Relaxed structures: Pnma TlF3(010) on R-3m KLuS2(10-11)

2 cells of TlF3(010) on 2 of KLuS2(10-11), with [10-1] along [01-1-1]; the film is strained by +3.5% and −0.7% in the plane and −1.1% along its normal. The learned potential PET-MAD placed the film on the substrate, for up to three pairs of terminations. DFT then relaxed up to 6 Å on each side of the interface, with the rest of the substrate held and the rest of the film rigid, and the same atoms of each slab alone.

The interface (72 F, 12 K, 12 Lu, 24 S and 24 Tl atoms), relaxed in r2SCAN+rVV10:
144
Lattice="-1.9641 7.3403 0 -7.8564 0 0 0 0 53.76" pbc="T T F"
K -5.919 4.393 6.681
S -7.83 6.631 7.5
S -3.957 6.55 7.553
Lu -7.874 0.524 8.584
Lu -3.914 0.577 8.623
S -5.906 2.347 9.283
S -1.95 2.295 9.319
K -7.899 4.645 9.999
K -3.886 4.625 10.025
S -5.902 6.961 11.01
S -1.954 6.964 11.002
Lu -5.893 1.324 11.812
Lu -1.962 1.312 11.81
S -7.856 2.914 12.712
S -3.928 2.914 12.712
K -5.892 5.238 13.496
K -1.964 5.238 13.496
S -5.892 0.222 14.281
S -1.964 0.222 14.281
Lu -7.856 1.831 15.177
Lu -3.928 1.831 15.177
S -5.892 3.439 16.073
S -1.964 3.439 16.073
K -7.856 5.764 16.858
K -3.928 5.764 16.858
S -7.856 0.747 17.642
S -3.928 0.747 17.642
Lu -5.892 2.356 18.538
Lu -1.964 2.356 18.538
S -7.856 3.965 19.434
S -3.928 3.965 19.434
K -5.892 6.289 20.218
K -1.964 6.289 20.218
S -5.892 1.273 21.003
S -1.964 1.273 21.003
Lu -7.833 2.901 21.889
Lu -3.954 2.88 21.909
S -5.888 4.515 22.752
S -1.97 4.41 22.887
K -3.83 6.748 23.663
K -7.934 6.697 23.817
S -4.009 1.72 24.241
S -7.75 1.771 24.222
Lu -1.921 3.014 25.271
Lu -5.908 2.455 26.157
S -7.734 4.577 26.217
S -3.943 4.483 26.277
F -6.08 0.357 26.385
K -5.675 6.877 26.387
F -2.074 1.488 26.618
F -7.679 1.854 27.399
F -4.345 1.714 27.535
F -5.966 3.185 28.333
F -3.773 6.843 28.34
F -1.889 3.476 28.587
Tl -3.935 4.583 28.723
Tl -7.689 4.652 28.667
F -6.765 6.878 28.723
Tl -6.541 0.754 28.78
Tl -2.53 1.387 28.898
F -9.15 6.149 29.575
F -0.55 1.484 29.914
F -3.942 2.612 30.007
F -5.69 5.061 29.998
F -8.05 3.977 30.744
F -3.097 0.278 30.819
F -6.051 1.323 30.832
F -3.254 5.057 30.803
F -2.15 2.666 32.009
F -7.197 6.309 31.982
F -2.433 7.239 32.035
F -5.479 3.524 32.134
Tl -9.209 5.377 32.139
Tl -5.066 5.677 32.129
Tl -4.218 1.756 32.17
Tl -7.892 2.034 32.158
F -3.103 0.242 33.361
F -6.16 1.335 33.364
F -8.014 3.912 33.361
F -3.214 5.005 33.364
F -0.76 1.437 34.279
F -3.828 2.545 34.272
F -5.671 5.107 34.279
F -8.738 6.215 34.272
F -4.762 0.127 35.523
Tl -6.858 0.765 35.539
Tl -2.699 1.077 35.543
F -6.48 2.909 35.541
F -1.816 3.797 35.523
Tl -3.912 4.435 35.539
Tl -7.609 4.747 35.543
F -3.534 6.579 35.541
F -0.756 1.434 36.804
F -3.838 2.542 36.801
F -5.666 5.105 36.804
F -8.748 6.212 36.801
F -3.081 0.242 37.736
F -6.161 1.337 37.719
F -7.992 3.912 37.736
F -3.215 5.008 37.719
Tl -4.225 1.706 38.982
Tl -7.921 2.01 38.986
F -2.16 2.652 39.009
F -5.361 3.539 38.987
Tl -9.136 5.376 38.982
Tl -4.975 5.68 38.986
F -7.07 6.322 39.009
F -2.415 7.209 38.987
F -3.103 0.242 40.244
F -6.16 1.335 40.247
F -8.014 3.912 40.244
F -3.214 5.005 40.247
F -0.76 1.437 41.162
F -3.828 2.545 41.155
F -5.671 5.107 41.162
F -8.738 6.215 41.155
F -4.746 0.155 42.394
Tl -6.842 0.775 42.41
Tl -2.679 1.093 42.414
F -6.479 2.934 42.38
F -1.8 3.825 42.394
Tl -3.896 4.445 42.41
Tl -7.589 4.763 42.414
F -3.533 6.604 42.38
F -0.733 1.364 43.713
F -3.763 2.557 43.701
F -5.643 5.034 43.713
F -8.674 6.227 43.701
F -3.123 0.197 44.541
F -6.091 1.414 44.537
F -8.033 3.867 44.541
F -3.144 5.084 44.537
Tl -4.237 1.624 45.879
Tl -7.819 2.04 45.852
Tl -9.147 5.294 45.879
Tl -4.873 5.71 45.852
F -2.218 2.439 46.005
F -7.128 6.109 46.005
F -5.221 3.611 46.069
F -2.275 7.281 46.069
F -3.22 0.085 47.127
F -6.038 1.426 47.089
F -8.13 3.755 47.127
F -3.092 5.096 47.089

The strained slab of Pnma TlF3(010) alone (72 F and 24 Tl atoms), relaxed in r2SCAN+rVV10:
96
Lattice="-1.9641 7.3403 0 -7.8564 0 0 0 0 33.6" pbc="T T F"
F -3.712 2.588 6.942
F -8.621 6.257 6.946
F -0.904 1.246 6.983
F -5.814 4.909 6.984
F -6.623 2.726 8.008
F -3.677 6.395 8.009
F -4.718 0.233 8.074
F -1.768 3.904 8.072
Tl -6.976 0.631 8.218
Tl -2.699 1.045 8.201
Tl -4.028 4.3 8.22
Tl -7.608 4.715 8.203
F -0.856 1.278 9.527
F -3.827 2.487 9.529
F -5.766 4.949 9.526
F -8.737 6.161 9.528
F -3.179 0.12 10.353
F -6.208 1.304 10.353
F -8.086 3.79 10.356
F -3.26 4.979 10.353
Tl -4.277 1.591 11.646
Tl -9.187 5.261 11.645
Tl -7.962 1.91 11.658
F -2.215 2.53 11.668
F -5.396 3.427 11.685
Tl -5.015 5.58 11.657
F -7.125 6.197 11.663
F -2.448 7.098 11.673
F -3.122 0.141 12.901
F -6.179 1.234 12.903
F -8.032 3.811 12.901
F -3.232 4.904 12.903
F -0.779 1.336 13.819
F -3.846 2.444 13.812
F -5.689 5.007 13.819
F -8.757 6.114 13.812
F -4.781 0.026 15.062
Tl -6.877 0.664 15.079
Tl -2.717 0.977 15.082
F -6.498 2.808 15.08
F -1.835 3.697 15.062
Tl -3.93 4.334 15.079
Tl -7.628 4.647 15.082
F -3.552 6.478 15.08
F -0.774 1.334 16.344
F -3.856 2.441 16.341
F -5.685 5.004 16.344
F -8.767 6.111 16.341
F -3.1 0.141 17.276
F -6.18 1.237 17.258
F -8.01 3.811 17.276
F -3.233 4.907 17.258
Tl -4.244 1.605 18.522
Tl -7.94 1.909 18.526
F -2.178 2.551 18.548
F -5.38 3.438 18.527
Tl -9.154 5.275 18.522
Tl -4.994 5.579 18.526
F -7.089 6.221 18.548
F -2.433 7.108 18.527
F -3.122 0.141 19.784
F -6.179 1.234 19.787
F -8.032 3.811 19.784
F -3.232 4.904 19.787
F -0.779 1.336 20.702
F -3.846 2.444 20.695
F -5.689 5.007 20.702
F -8.757 6.114 20.695
F -4.764 0.054 21.934
Tl -6.861 0.674 21.95
F -6.497 2.833 21.92
F -1.818 3.724 21.934
Tl -3.914 4.344 21.95
F -3.551 6.503 21.92
Tl -2.697 0.992 21.953
Tl -7.608 4.662 21.953
F -3.782 2.456 23.24
F -8.692 6.127 23.24
F -0.751 1.263 23.252
F -5.661 4.933 23.252
F -3.141 0.096 24.08
F -6.109 1.313 24.077
F -8.051 3.766 24.08
F -3.163 4.984 24.077
Tl -4.255 1.523 25.418
Tl -7.838 1.939 25.392
Tl -9.166 5.193 25.418
Tl -4.891 5.609 25.392
F -2.236 2.338 25.544
F -7.147 6.008 25.544
F -5.24 3.51 25.608
F -2.294 7.18 25.608
F -6.057 1.325 26.629
F -3.111 4.995 26.629
F -8.149 3.654 26.667
F -5.203 7.325 26.667
